Relaxed structures from a DFT study of a regular Hf-O bond near the interface of amorphous HfO2 on amorphous In3GaZn2O8

They can include metastable forms and reference structures, such as a clean host or a free molecule. Learned potentials proposed many of the starting structures, and made any amorphous part.

A reaction's end (Ga10H2Hf40In30O160Zn20), relaxed in HSE06:
262
Lattice="11 0 0 0 11 0 0 0 26.6804" pbc="T T T"
O 4.327 5.805 0.321
In 1.703 9.235 0.251
O 5.053 0.042 0.52
H 8.185 3.218 0.479
Ga 0.796 4.048 0.742
O 3.473 8.302 0.71
In 9.729 1.689 0.899
O 10.471 5.363 0.92
Zn 5.06 1.881 1.119
O 0.409 7.76 1.098
H 8.032 3.077 1.206
O 7.032 5.337 1.429
Zn 6.897 7.408 1.422
O 7.43 9.69 1.456
O 8.854 7.358 1.567
O 0.564 2.526 1.847
In 9.597 9.381 1.797
In 1.918 0.934 1.897
In 4.845 9.529 1.946
O 0.681 10.21 1.882
O 1.911 5.04 1.961
In 3.653 6.538 2.103
Zn 7.209 0.407 2.353
O 3.55 2.157 2.441
Zn 5.896 4.141 2.375
In 8.888 5.273 2.399
Ga 0.726 6.448 2.394
O 9.22 0.414 2.478
O 6.444 2.295 2.538
O 5.371 7.641 2.755
O 3.095 10.412 2.916
O 9.216 3.265 2.976
O 2.109 7.362 3.249
Zn 3.014 3.829 3.272
O 4.597 5.048 3.424
O 5.745 10.709 3.554
O 10.49 6.018 3.667
In 1.51 9.252 3.687
Zn 4.183 0.844 3.857
O 10.24 9.126 3.891
Zn 7.746 2.476 4.016
In 10.994 3.403 4.097
O 0.627 1.333 4.343
O 7.894 5.661 4.285
In 9.923 0.149 4.528
In 5.759 6.59 4.662
In 9.216 7.417 4.688
O 1.857 4.022 4.77
O 7.256 8.126 4.861
O 7.983 0.689 4.952
In 6.604 9.953 5.338
O 3.441 1.324 5.513
O 7.074 3.116 5.736
O 9.818 3.762 5.745
O 3.812 6.919 5.667
O 1.816 9.293 5.736
Ga 8.089 4.684 5.904
In 2.596 5.281 6.244
In 1.501 1.124 6.273
O 4.71 9.722 6.321
O 6.293 5.533 6.365
O 10.623 0.024 6.539
Ga 3.326 8.477 6.511
O 9.878 7.918 6.571
Ga 4.23 0.415 6.92
Zn 5.497 3.606 6.895
In 7.607 1.429 6.981
Zn 0.296 9.167 6.983
O 7.412 10.368 7.216
O 5.543 1.576 7.408
O 3.82 4.263 7.509
O 8.754 5.321 7.536
O 1.017 5.523 7.508
In 10.57 3.989 7.724
O 2.709 0.282 7.915
O 0.832 2.248 7.94
Ga 9.126 7.057 7.969
O 9.063 2.303 8.1
Zn 6.37 6.052 8.188
O 2.807 8.114 8.245
In 10.292 0.573 8.581
O 6.317 4.076 8.827
O 7.515 7.575 8.759
O 0.467 9.759 8.871
Zn 1.468 6.731 8.995
In 7.014 9.675 9.104
O 10.397 7.019 9.306
Zn 5.404 1.322 9.424
Zn 2.117 1.928 9.371
In 2.609 9.783 9.53
In 4.295 4.466 9.556
O 4.987 10.389 9.584
O 7.271 1.232 9.73
O 9.028 10.037 9.743
In 8.008 3.357 9.757
O 10.03 4.231 9.817
O 5.26 6.416 9.839
O 3.97 2.456 9.894
O 2.652 5.654 10.259
Ga 10.493 8.799 10.267
O 10.417 1.192 10.531
O 2.308 0.441 10.745
O 1.317 8.029 10.713
Ga 9.789 5.904 10.793
In 6.996 7.056 10.992
In 3.771 7.177 11.14
O 1.637 2.957 11.196
O 7.998 5.266 11.169
O 6.624 9.072 11.165
In 8.514 0.576 11.254
O 9.149 7.66 11.337
Ga 5.143 10.126 11.547
In 10.599 3.021 11.595
O 3.554 9.14 11.555
O 8.5 2.699 11.768
Zn 0.752 0.376 11.853
In 3.552 1.917 11.928
O 4.035 4.062 12.112
In 2.023 4.778 12.111
O 10.797 9.68 12.09
O 5.413 0.881 12.225
O 10.867 5.23 12.177
O 5.399 6.744 12.549
In 1.317 8.316 12.786
Zn 8.036 4.209 12.904
O 8.055 10.693 13.027
In 9.118 8.795 13.092
O 10.819 1.51 13.159
O 2.592 6.589 13.172
Ga 4.968 5.092 13.272
O 2.611 0.999 13.561
O 5.2 9.855 13.67
O 6.383 4.088 13.798
O 10.695 7.488 13.865
O 1.228 3.929 13.954
Zn 5.87 8.049 13.977
O 7.727 7.738 14.098
Hf 6.358 0.415 14.206
Zn 3.371 10.364 14.328
O 9.19 4.595 14.414
Hf 10.968 5.577 14.375
Zn 9.789 0.73 14.702
Hf 1.19 2.029 14.682
O 2.23 8.765 14.654
O 4.314 5.297 15.007
O 5.207 1.924 15.093
Hf 3.133 6.993 15.342
O 8.073 0.454 15.384
O 0.493 10.95 15.388
Zn 8.287 6.71 15.567
O 10.444 2.44 15.657
O 4.891 7.975 15.667
Hf 5.817 3.894 15.77
O 1.484 5.912 15.818
O 2.467 2.371 16.224
O 5.865 10.764 16.178
O 10.005 5.948 16.252
O 3.123 10.713 16.284
O 7.479 2.807 16.381
Hf 9.253 3.86 16.43
O 6.95 5.447 16.38
Hf 1.375 9.732 16.664
Hf 4.341 1.208 16.841
O 7.639 7.936 17.055
Hf 5.812 8.933 17.193
Hf 7.782 0.918 17.309
O 4.657 3.394 17.34
O 2.493 7.825 17.261
O 10.801 8.29 17.371
O 0.145 4.114 17.587
Hf 0.651 6.417 17.642
O 9.468 10.685 17.654
Hf 2.024 3.315 17.901
O 9.253 2.083 18.215
O 8.635 4.654 18.209
O 5.941 1.27 18.315
Hf 7.081 6.021 18.343
Hf 9.042 8.808 18.327
O 5.313 7.388 18.424
O 4.497 9.892 18.519
O 7.221 10.024 18.512
O 1.293 10.669 18.463
O 3.365 1.886 18.672
O 2.191 5.181 18.703
O 0.903 2.132 19.109
Hf 10.492 0.565 19.205
O 5.978 4.811 19.324
Hf 5.239 2.997 19.438
Hf 10.057 3.676 19.415
Hf 3.626 8.141 19.383
O 10.695 5.875 19.495
O 8.357 7.187 19.481
O 1.512 7.714 19.736
O 10.018 9.486 19.984
Hf 5.895 10.697 20.019
Hf 2.499 0.678 20.081
O 6.834 2.447 20.487
Hf 1.539 5.773 20.628
O 4.518 1.037 20.717
O 9.831 1.936 20.666
O 8.723 4.498 20.718
O 3.631 6.561 20.656
O 2.72 9.713 20.73
O 5.074 9.03 20.897
O 0.637 0.184 20.984
O 0.488 3.987 21.017
O 4.299 3.687 21.147
Hf 9.314 6.337 21.119
Hf 0.715 9.069 21.167
O 7.324 10.636 21.368
O 2.3 1.92 21.708
O 0.121 6.968 21.867
Hf 7.493 3.482 21.976
Hf 0.305 2.137 22.053
O 8.036 7.589 22.071
Hf 4.395 5.489 22.232
O 6.415 5.197 22.386
O 2.263 5.62 22.53
Hf 4.154 2.146 22.641
Hf 3.903 9.139 22.582
Hf 8.222 9.501 22.624
O 1.966 8.553 22.805
O 10.242 9.367 22.766
O 4.198 0.036 23.11
O 8.876 5.368 23.056
O 6.204 2.321 23.21
O 8.946 2.587 23.209
O 4.795 7.375 23.255
O 4.058 4.041 23.645
O 0.607 0.669 23.692
O 0.451 3.246 23.785
Hf 7.272 6.577 23.78
Hf 1.35 6.858 23.809
O 7.3 8.635 24.238
O 8.649 10.884 24.182
Hf 9.733 4.198 24.503
Hf 7.568 1.661 24.6
O 3.224 1.826 24.563
Hf 10.534 10.22 24.642
O 3.748 9.206 24.832
O 6.15 0.179 24.913
O 10.933 5.9 24.899
O 5.749 5.826 24.987
O 2.815 6.308 25.032
Hf 1.186 1.903 25.221
O 0.603 8.491 25.22
Hf 4.141 0.114 25.254
O 7.958 3.54 25.304
O 8.406 6.244 25.478
Hf 3.839 4.356 25.609
Hf 4.493 7.409 25.582
Hf 7.323 9.889 26.05
O 10.896 0.532 26.152
O 10.566 3.098 26.154
O 9.316 9.139 26.196
O 2.14 3.525 26.258
Zn 6.772 4.746 26.278
Hf 10.022 7.092 26.359
O 2.399 0.283 26.497
O 8.018 0.913 26.524
O 5.253 3.257 26.487
O 6.048 8.316 26.547

A reaction's end (Ga10H2Hf40In30O160Zn20), relaxed in HSE06:
262
Lattice="11 0 0 0 11 0 0 0 26.6804" pbc="T T T"
O 4.332 5.773 0.327
In 1.719 9.223 0.269
O 5.12 10.955 0.505
O 3.518 8.291 0.713
Ga 0.915 4.039 0.814
In 9.664 1.808 0.954
Zn 5.131 1.835 1.093
O 10.716 5.421 1.088
O 0.35 7.814 1.092
O 7.043 5.283 1.423
O 8.836 7.298 1.544
Zn 6.897 7.415 1.515
O 7.412 9.657 1.476
In 9.641 9.375 1.743
In 1.954 0.926 1.921
O 0.649 2.558 1.942
O 0.736 10.216 1.909
O 2.042 5.022 2.047
In 4.846 9.527 2.004
In 3.683 6.488 2.129
In 8.927 5.251 2.349
Zn 7.251 0.371 2.378
O 3.62 2.124 2.438
Ga 0.751 6.443 2.403
O 9.259 0.386 2.469
O 6.488 2.255 2.513
Zn 5.978 4.102 2.466
O 9.211 3.198 2.772
O 5.37 7.625 2.781
O 3.133 10.405 2.956
O 2.126 7.387 3.214
Zn 3.076 3.78 3.311
O 4.657 5.018 3.474
O 5.776 10.691 3.589
O 10.506 5.995 3.693
In 1.521 9.258 3.701
Zn 4.226 0.845 3.878
O 10.245 9.088 3.862
Zn 7.804 2.44 3.978
In 0.034 3.33 4.018
O 7.895 5.604 4.233
O 0.662 1.262 4.332
In 9.945 0.097 4.52
In 5.767 6.554 4.683
In 9.237 7.382 4.678
O 1.88 3.942 4.794
O 8.013 0.663 4.937
O 7.272 8.079 4.869
In 6.626 9.912 5.353
O 3.469 1.303 5.532
O 9.809 3.659 5.64
O 7.073 3.086 5.684
O 3.816 6.891 5.675
O 1.829 9.272 5.747
Ga 8.101 4.645 5.853
In 2.602 5.24 6.238
In 1.521 1.105 6.269
O 4.73 9.688 6.346
O 6.327 5.501 6.369
O 10.637 0.007 6.539
Ga 3.335 8.451 6.523
O 9.882 7.918 6.561
Ga 4.253 0.387 6.938
In 7.625 1.416 6.947
Zn 5.516 3.583 6.894
Zn 0.305 9.152 6.989
O 7.44 10.354 7.214
O 5.568 1.56 7.407
O 8.823 5.295 7.449
O 3.844 4.255 7.512
O 1.015 5.49 7.49
In 10.571 3.951 7.669
O 2.723 0.264 7.923
O 0.843 2.231 7.929
Ga 9.144 7.027 7.947
O 9.073 2.296 8.072
Zn 6.362 6.04 8.185
O 2.805 8.092 8.255
In 10.294 0.559 8.575
O 7.533 7.541 8.745
O 6.333 4.071 8.823
O 0.47 9.747 8.875
Zn 1.464 6.703 8.983
In 7.03 9.652 9.099
O 10.405 7.003 9.294
Zn 5.427 1.321 9.427
Zn 2.124 1.918 9.368
In 2.602 9.771 9.535
In 4.301 4.455 9.56
O 5.019 10.386 9.572
O 7.293 1.24 9.733
O 9.033 10.029 9.743
In 8.02 3.343 9.753
O 10.028 4.223 9.793
O 5.261 6.409 9.833
O 3.98 2.444 9.892
O 2.65 5.643 10.254
Ga 10.494 8.785 10.267
O 10.421 1.188 10.523
O 2.307 0.436 10.747
O 1.314 8.018 10.723
Ga 9.791 5.892 10.782
In 6.995 7.042 10.992
In 3.762 7.173 11.129
O 1.643 2.956 11.191
O 8.001 5.259 11.168
O 6.637 9.059 11.165
In 8.523 0.573 11.258
O 9.157 7.652 11.328
O 3.566 9.139 11.527
Ga 5.155 10.123 11.536
In 10.604 3.02 11.581
O 8.508 2.698 11.772
Zn 0.752 0.375 11.858
In 3.55 1.912 11.928
O 4.033 4.062 12.109
In 2.021 4.776 12.115
O 10.79 9.679 12.092
O 5.414 0.88 12.217
O 10.863 5.222 12.173
O 5.391 6.744 12.541
In 1.301 8.307 12.793
Zn 8.038 4.204 12.908
O 8.052 10.695 13.03
In 9.106 8.792 13.082
O 10.815 1.517 13.157
O 2.59 6.591 13.175
Ga 4.963 5.094 13.271
O 2.602 1.008 13.564
O 5.19 9.859 13.664
O 6.38 4.093 13.796
O 10.678 7.48 13.865
O 1.224 3.936 13.959
Zn 5.857 8.052 13.969
O 7.714 7.739 14.091
Hf 6.346 0.422 14.208
Zn 3.362 10.368 14.329
O 9.176 4.605 14.426
Hf 10.955 5.572 14.381
Zn 9.77 0.752 14.694
Hf 1.178 2.033 14.691
O 2.217 8.77 14.655
O 4.309 5.307 15.006
O 5.196 1.933 15.089
Hf 3.123 7 15.344
O 8.06 0.465 15.387
O 0.474 10.969 15.391
Zn 8.278 6.721 15.564
O 10.428 2.462 15.661
O 4.88 7.983 15.66
Hf 5.813 3.9 15.768
O 1.469 5.931 15.828
O 2.444 2.391 16.236
O 5.845 10.777 16.174
O 9.989 5.954 16.266
O 3.1 10.734 16.277
O 7.47 2.814 16.39
O 6.954 5.449 16.382
Hf 9.237 3.876 16.456
Hf 1.353 9.757 16.672
Hf 4.328 1.219 16.845
O 7.63 7.942 17.059
Hf 5.802 8.944 17.188
Hf 7.778 0.931 17.316
O 4.652 3.393 17.33
O 2.489 7.851 17.278
O 10.784 8.307 17.368
O 0.118 4.128 17.611
Hf 0.623 6.43 17.648
O 9.463 10.704 17.665
Hf 2.003 3.33 17.917
O 9.238 2.099 18.24
O 8.605 4.66 18.247
O 5.94 1.284 18.326
Hf 7.063 6.045 18.341
Hf 9.031 8.828 18.336
O 5.29 7.417 18.419
O 4.48 9.917 18.503
O 7.209 10.033 18.498
O 1.277 10.691 18.468
O 3.354 1.898 18.673
O 2.155 5.209 18.703
O 0.891 2.149 19.124
Hf 10.476 0.587 19.228
O 5.92 4.853 19.291
Hf 3.573 8.173 19.344
Hf 5.237 3.02 19.43
Hf 10.038 3.698 19.45
O 10.662 5.905 19.511
O 8.343 7.204 19.489
O 1.466 7.756 19.735
O 10.006 9.511 19.992
Hf 5.883 10.711 20.006
Hf 2.488 0.698 20.088
O 6.83 2.547 20.502
Hf 1.495 5.814 20.627
O 3.579 6.595 20.622
O 4.517 1.053 20.722
O 9.829 1.962 20.7
O 2.723 9.733 20.716
O 8.757 4.543 20.794
O 5.092 9.052 20.894
O 0.629 0.206 20.998
O 0.49 4.01 21.031
O 4.228 3.684 21.104
Hf 9.287 6.398 21.149
Hf 0.697 9.11 21.193
O 7.348 10.736 21.314
O 2.285 1.926 21.727
O 0.09 7.018 21.883
Hf 7.478 3.551 22.021
O 8.031 7.706 22.039
Hf 0.299 2.168 22.094
Hf 4.32 5.462 22.15
O 6.337 5.257 22.254
O 2.229 5.665 22.525
Hf 4.141 2.146 22.639
Hf 3.946 9.139 22.577
Hf 8.185 9.627 22.633
O 2 8.577 22.787
O 10.22 9.43 22.808
O 4.194 0.037 23.108
O 6.184 2.397 23.225
O 8.69 5.425 23.19
O 4.855 7.326 23.203
O 8.908 2.639 23.258
O 4.021 4.05 23.608
Hf 7.022 6.743 23.587
O 0.572 0.706 23.723
O 0.437 3.278 23.833
Hf 1.354 6.927 23.818
O 7.002 8.869 24.072
O 8.604 10.941 24.255
O 3.203 1.824 24.549
Hf 7.535 1.741 24.638
Hf 9.712 4.239 24.583
Hf 10.506 10.248 24.707
O 10.868 5.997 24.813
O 3.811 9.181 24.821
O 6.106 0.311 24.949
O 5.754 5.797 25.002
O 2.818 6.332 25.027
Hf 4.123 0.115 25.246
Hf 1.166 1.925 25.248
O 0.653 8.566 25.212
O 8.153 6.962 25.338
O 7.96 3.526 25.428
Hf 3.862 4.343 25.578
Hf 4.493 7.39 25.635
H 7.463 7.458 25.837
Hf 7.277 9.999 26.075
O 10.886 0.586 26.205
O 10.614 3.14 26.243
H 9.214 5.238 26.223
O 9.289 9.218 26.225
O 2.185 3.521 26.275
Zn 6.713 4.657 26.314
O 5.238 3.18 26.417
Hf 9.991 6.995 26.385
O 2.428 0.277 26.524
O 6.175 8.221 26.496
O 7.968 0.987 26.614
